Relaxed surfaces of HfCa2O4 (Pbam)

Miller indices refer to the conventional cell with roughly a = 5.8 Å, b = 9.7 Å, c = 3.3 Å. A slab's termination, or an adsorbate's site, needn't be the most stable one. Unless it was free, the lattice is the bulk crystal's, which may come from another functional.

A (111) slab (16 Ca, 8 Hf and 32 O atoms), relaxed in r2SCAN:
56
Lattice="6.5702 0 0 1.6168 10.2425 0 0 0 24.9818" pbc="T T F"
O 1.682 2.825 7.569
Ca 2.816 7.992 7.815
O 4.529 4.213 7.862
Ca 6.054 2.585 7.995
O 1.955 10.02 7.984
O 7.196 7.579 8.154
Hf 2.666 4.203 8.544
O 4.324 1.109 8.553
Hf 6.711 9.508 8.643
Ca 5.503 6.086 8.695
Ca 2.061 0.948 8.886
O 4.681 8.762 8.982
O 3.11 6.176 9.145
O 7.22 4.716 9.413
O 6.738 1.892 10.189
O 2.846 3.363 10.347
Ca 1.313 6.912 10.449
O 6.918 9.267 10.595
Ca 4.485 1.827 10.808
O 5.609 6.725 10.986
Hf 0.803 3.601 11.118
Hf 4.883 8.649 11.104
O 2.658 0.36 11.219
Ca 3.816 5.351 11.478
Ca 0.413 0.141 11.766
O 3.025 8.003 11.755
O 5.497 3.808 12.009
O 1.559 5.276 12.09
O 5.115 1.057 12.892
O 1.177 2.525 12.973
Ca 6.261 6.192 13.216
O 5.265 8.573 13.227
Ca 2.858 0.982 13.504
O 4.016 5.973 13.763
Hf 5.871 2.732 13.864
Hf 3.407 7.926 13.878
O 2.681 9.851 13.996
Ca 2.188 4.506 14.174
O 1.372 7.309 14.387
Ca 6.978 9.663 14.533
O 3.828 2.971 14.634
O 6.506 4.441 14.792
O 6.024 1.617 15.569
O 3.563 0.157 15.837
O 3.61 7.813 16
Ca 4.613 5.385 16.096
Ca 1.171 0.247 16.286
Hf 1.58 7.068 16.339
Hf 4.008 2.13 16.437
O 2.35 5.225 16.428
O 7.665 8.996 16.827
Ca 0.62 3.748 16.987
O 6.336 6.555 16.998
O 2.144 2.12 17.119
Ca 5.474 8.583 17.166
O 4.991 3.508 17.413

A (101) slab (16 Ca, 8 Hf and 32 O atoms), relaxed in r2SCAN:
56
Lattice="6.5702 0 0 0 9.8438 0 0 0 26.4656" pbc="T T F"
O 0.401 0.383 7.848
O 4.13 1.739 7.902
Ca 1.211 8.245 8.137
Ca 1.949 1.918 8.352
Hf 5.091 0.117 8.451
O 5.585 7.936 8.552
O 2.841 4.596 9.104
O 3.099 9.168 9.069
O 0.239 3.141 9.32
Ca 3.875 6.705 9.476
Ca 4.544 3.209 9.661
Hf 1.05 4.853 9.93
O 1.498 6.866 9.962
O 5.273 0.412 10.415
O 5.589 5.461 10.525
O 2.625 1.843 10.644
Ca 6.257 7.972 10.941
Hf 3.26 9.777 11.049
Ca 0.376 1.745 11.254
O 4.004 7.892 11.532
O 1.259 4.516 11.867
O 1.391 9.335 11.873
O 5.147 3.038 12.073
Ca 2.201 6.733 12.392
Hf 5.752 4.944 12.539
Ca 2.901 3.084 12.658
O 6.505 6.817 12.973
O 3.637 0.452 13.132
O 3.897 5.374 13.334
O 1.029 1.895 13.492
Ca 4.633 8.006 13.808
Hf 1.781 0.022 13.927
Ca 5.333 1.811 14.074
O 2.386 7.96 14.393
O 6.143 4.413 14.592
O 6.275 9.438 14.599
O 3.53 2.97 14.934
Ca 0.587 6.667 15.212
Hf 4.274 4.855 15.416
Ca 1.276 3.05 15.524
O 4.909 6.765 15.822
O 1.944 0.539 15.941
O 2.26 5.334 16.051
O 6.035 1.944 16.504
Hf 6.483 9.775 16.536
Ca 2.989 8.131 16.805
Ca 3.659 1.783 16.99
O 0.724 8.063 17.146
O 4.435 4.247 17.397
O 4.692 9.518 17.362
O 1.949 3.015 17.914
Hf 2.443 5.039 18.015
Ca 5.584 6.84 18.114
Ca 6.322 3.323 18.328
O 0.562 5.305 18.617
O 3.403 6.661 18.564

A (010) slab (8 Ca, 4 Hf and 16 O atoms), relaxed in r2SCAN:
28
Lattice="3.2592 0 0 0 5.7049 0 0 0 33.5965" pbc="T T F"
O 0 1.825 7.623
Ca 1.63 0.484 7.855
O 1.63 4.202 8.948
Hf 0 2.884 9.358
O 1.63 1.603 9.91
Ca 1.63 5.325 11.233
O 0 3.649 11.288
O 0 0.79 12.439
Ca 1.63 2.473 12.519
O 1.63 4.409 13.88
Hf 0 0.005 14.342
O 1.63 1.298 14.779
Ca 1.63 3.226 16.107
O 0 4.91 16.241
O 0 2.057 17.355
Ca 1.63 0.374 17.49
O 1.63 4.15 18.818
Hf 0 2.858 19.254
O 1.63 1.557 19.716
Ca 1.63 5.325 21.077
O 0 3.642 21.157
O 0 0.797 22.309
Ca 1.63 2.473 22.363
O 1.63 4.456 23.687
Hf 0 0.031 24.238
O 1.63 1.35 24.648
Ca 1.63 3.337 25.741
O 0 4.677 25.973

A (110) slab (12 Ca, 6 Hf and 24 O atoms), relaxed in r2SCAN:
42
Lattice="3.2592 0 0 0 11.3775 0 0 0 28.7045" pbc="T T F"
O 0 1.293 7.812
Ca 1.63 8.06 7.778
O 1.63 5.682 8.092
Ca 1.63 2.662 8.261
O 1.63 10.142 8.577
O 0 7.761 9.151
Hf 0 11.312 9.255
Hf 0 5.663 9.449
O 0 3.667 9.685
O 1.63 1.031 10.21
Ca 1.63 8.544 10.744
O 1.63 5.991 10.787
O 0 10.153 11.059
Ca 1.63 3.147 11.332
Ca 1.63 11.14 12.387
O 0 4.129 12.708
O 1.63 8.284 13.021
Ca 1.63 5.799 13.134
O 1.63 1.865 13.442
O 0 10.627 14.059
Hf 0 2.893 14.352
Hf 0 8.582 14.352
O 0 6.537 14.645
O 1.63 3.92 15.263
Ca 1.63 11.365 15.57
O 1.63 8.88 15.684
O 0 1.656 15.996
Ca 1.63 6.023 16.317
Ca 1.63 2.639 17.373
O 0 7.01 17.646
O 1.63 11.172 17.917
Ca 1.63 8.62 17.96
O 1.63 4.755 18.494
O 0 2.119 19.019
Hf 0 0.123 19.255
Hf 0 5.851 19.45
O 0 9.402 19.553
O 1.63 7.021 20.127
Ca 1.63 3.124 20.443
O 1.63 0.104 20.613
O 0 4.493 20.892
Ca 1.63 9.103 20.927

A (111) slab (24 Ca, 12 Hf and 48 O atoms), relaxed in r2SCAN with the first 28 atoms held:
84
Lattice="6.5702 0 0 1.6168 10.2425 0 0 0 30.4213" pbc="T T F"
O 5.131 1.052 12.95
O 1.18 2.568 12.99
Ca 6.291 6.241 13.178
O 5.273 8.53 13.231
Ca 2.859 1.015 13.541
O 4.019 5.958 13.699
Hf 5.813 2.776 13.851
Hf 3.337 7.897 13.851
O 2.654 9.836 14.002
Ca 2.197 4.536 14.16
O 1.4 7.264 14.47
Ca 6.953 9.553 14.524
O 3.877 2.983 14.712
O 6.496 4.499 14.752
O 3.514 0.27 15.669
O 6.133 1.787 15.709
Ca 4.674 5.459 15.898
O 3.657 7.748 15.951
Ca 1.242 0.233 16.261
O 2.403 5.176 16.419
Hf 4.197 1.994 16.571
Hf 1.72 7.115 16.571
O 7.608 9.054 16.722
Ca 7.151 3.754 16.88
O 6.354 6.482 17.19
Ca 5.336 8.771 17.243
O 2.26 2.201 17.432
O 4.879 3.717 17.472
O 1.689 2.812 7.565
Ca 2.818 8.008 7.812
O 4.533 4.21 7.852
Ca 6.061 2.587 8.006
O 1.949 10.032 7.985
O 7.195 7.59 8.156
Hf 2.671 4.192 8.534
O 4.325 1.121 8.57
Ca 5.504 6.086 8.677
Hf 6.706 9.518 8.651
Ca 2.062 0.943 8.897
O 4.678 8.781 8.984
O 3.11 6.173 9.12
O 7.219 4.702 9.404
O 6.745 1.888 10.204
O 2.851 3.356 10.344
Ca 1.315 6.91 10.416
O 6.916 9.286 10.605
Ca 4.488 1.811 10.824
O 5.612 6.73 10.959
Hf 0.818 3.597 11.122
Hf 4.888 8.656 11.122
O 2.665 0.364 11.239
Ca 3.825 5.351 11.446
O 3.012 8.013 11.733
Ca 0.421 0.15 11.788
O 5.489 3.794 12.007
O 1.563 5.294 12.066
O 4.521 0.976 18.414
O 3.493 9.717 18.356
Ca 3.019 4.619 18.634
O 2.044 6.998 18.688
Ca 7.802 9.661 18.975
O 0.775 4.405 19.183
Hf 2.622 1.172 19.299
Hf 6.739 6.356 19.299
O 6.015 8.282 19.462
Ca 5.522 2.959 19.598
O 4.711 5.726 19.816
Ca 3.741 8.102 20.005
O 0.589 1.413 20.077
O 3.265 2.881 20.217
O 2.791 0.067 21.017
O 1.946 8.838 21.301
O 6.948 6.231 21.437
Ca 1.378 3.827 21.524
Ca 6.123 8.926 21.744
Hf 4.921 5.494 21.77
Hf 0.769 0.577 21.887
O 5.685 3.648 21.851
O 4.432 7.422 22.265
Ca 3.949 2.183 22.416
O 3.108 4.98 22.436
O 5.477 0.56 22.569
Ca 2.239 7.004 22.61
O 1.751 1.957 22.856
